Relaxed structures: Fm-3m ZrO2(111) on P42/mnm MgF2(100)

5 cells of ZrO2(111) on 4 of MgF2(100), with [1-21] along [001]; the film is strained by +2.1% and −2.7% in the plane and +0.6% along its normal. The learned potential PET-MAD placed the film on the substrate, for up to three pairs of terminations. DFT then relaxed up to 6 Å on each side of the interface, with the rest of the substrate held and the rest of the film rigid, and the same atoms of each slab alone.

The strained slab of Fm-3m ZrO2(111) alone (70 O and 35 Zr atoms), relaxed in r2SCAN+rVV10:
105
Lattice="-6.0533 0 0 -3.0267 -9.1727 0 0 0 33.6" pbc="T T F"
O -5.836 -8.685 7.197
O -2.809 -6.85 7.198
O -5.836 -5.016 7.197
O -2.809 -3.181 7.198
O -5.836 -1.347 7.197
Zr -7.785 -8.685 8
Zr -4.758 -6.851 8
Zr -1.731 -5.016 8
Zr -4.758 -3.182 8
Zr -1.731 -1.347 8
O -3.806 -8.685 8.74
O -6.833 -6.85 8.74
O -3.806 -5.016 8.74
O -6.833 -3.181 8.74
O -3.806 -1.347 8.74
O -7.759 -8.684 10.149
O -4.733 -6.849 10.149
O -1.706 -5.015 10.149
O -4.733 -3.18 10.149
O -1.706 -1.346 10.149
Zr -3.736 -8.684 10.896
Zr -6.762 -6.849 10.896
Zr -3.736 -5.015 10.897
Zr -6.762 -3.18 10.896
Zr -3.736 -1.346 10.896
O -5.756 -8.684 11.638
O -2.73 -6.849 11.638
O -5.756 -5.015 11.638
O -2.73 -3.18 11.638
O -5.756 -1.346 11.638
O -3.666 -8.683 13.11
O -6.693 -6.849 13.11
O -3.666 -5.014 13.11
O -6.693 -3.179 13.11
O -3.666 -1.345 13.11
Zr -5.697 -8.682 13.851
Zr -2.67 -6.847 13.851
Zr -5.697 -5.013 13.851
Zr -2.67 -3.178 13.851
Zr -5.697 -1.344 13.851
O -7.728 -8.683 14.593
O -4.702 -6.849 14.593
O -1.675 -5.014 14.593
O -4.702 -3.18 14.593
O -1.675 -1.345 14.593
O -5.684 -8.683 16.06
O -2.657 -6.849 16.06
O -5.684 -5.014 16.06
O -2.657 -3.179 16.06
O -5.684 -1.345 16.06
Zr -7.714 -8.682 16.801
Zr -4.688 -6.847 16.801
Zr -1.661 -5.013 16.801
Zr -4.688 -3.178 16.801
Zr -1.661 -1.344 16.801
O -3.693 -8.683 17.543
O -6.72 -6.849 17.543
O -3.693 -5.014 17.543
O -6.72 -3.18 17.543
O -3.693 -1.345 17.543
O -7.702 -8.683 19.01
O -4.675 -6.849 19.01
O -7.702 -5.014 19.01
O -4.675 -3.179 19.01
O -1.648 -1.345 19.01
Zr -3.679 -8.682 19.751
Zr -6.705 -6.847 19.751
Zr -3.679 -5.013 19.751
Zr -6.705 -3.178 19.751
Zr -3.679 -1.344 19.751
O -5.711 -8.683 20.493
O -2.684 -6.849 20.493
O -5.711 -5.014 20.493
O -2.684 -3.18 20.493
O -5.711 -1.345 20.493
O -3.628 -8.684 21.959
O -6.654 -6.85 21.959
O -3.628 -5.015 21.959
O -6.654 -3.181 21.959
O -3.628 -1.346 21.959
Zr -5.648 -8.683 22.696
Zr -2.621 -6.849 22.696
Zr -5.648 -5.014 22.696
Zr -2.621 -3.18 22.696
Zr -5.648 -1.345 22.696
O -7.676 -8.685 23.448
O -4.65 -6.85 23.448
O -7.676 -5.016 23.448
O -4.65 -3.181 23.448
O -1.623 -1.347 23.448
O -5.575 -8.685 24.856
O -2.548 -6.85 24.856
O -5.575 -5.016 24.856
O -2.548 -3.181 24.856
O -5.575 -1.347 24.856
Zr -7.663 -8.692 25.601
Zr -4.636 -6.857 25.601
Zr -7.663 -5.023 25.601
Zr -4.636 -3.188 25.601
Zr -1.609 -1.354 25.601
O -3.547 -8.682 26.413
O -6.574 -6.847 26.413
O -3.547 -5.013 26.413
O -6.574 -3.178 26.413
O -3.547 -1.344 26.413
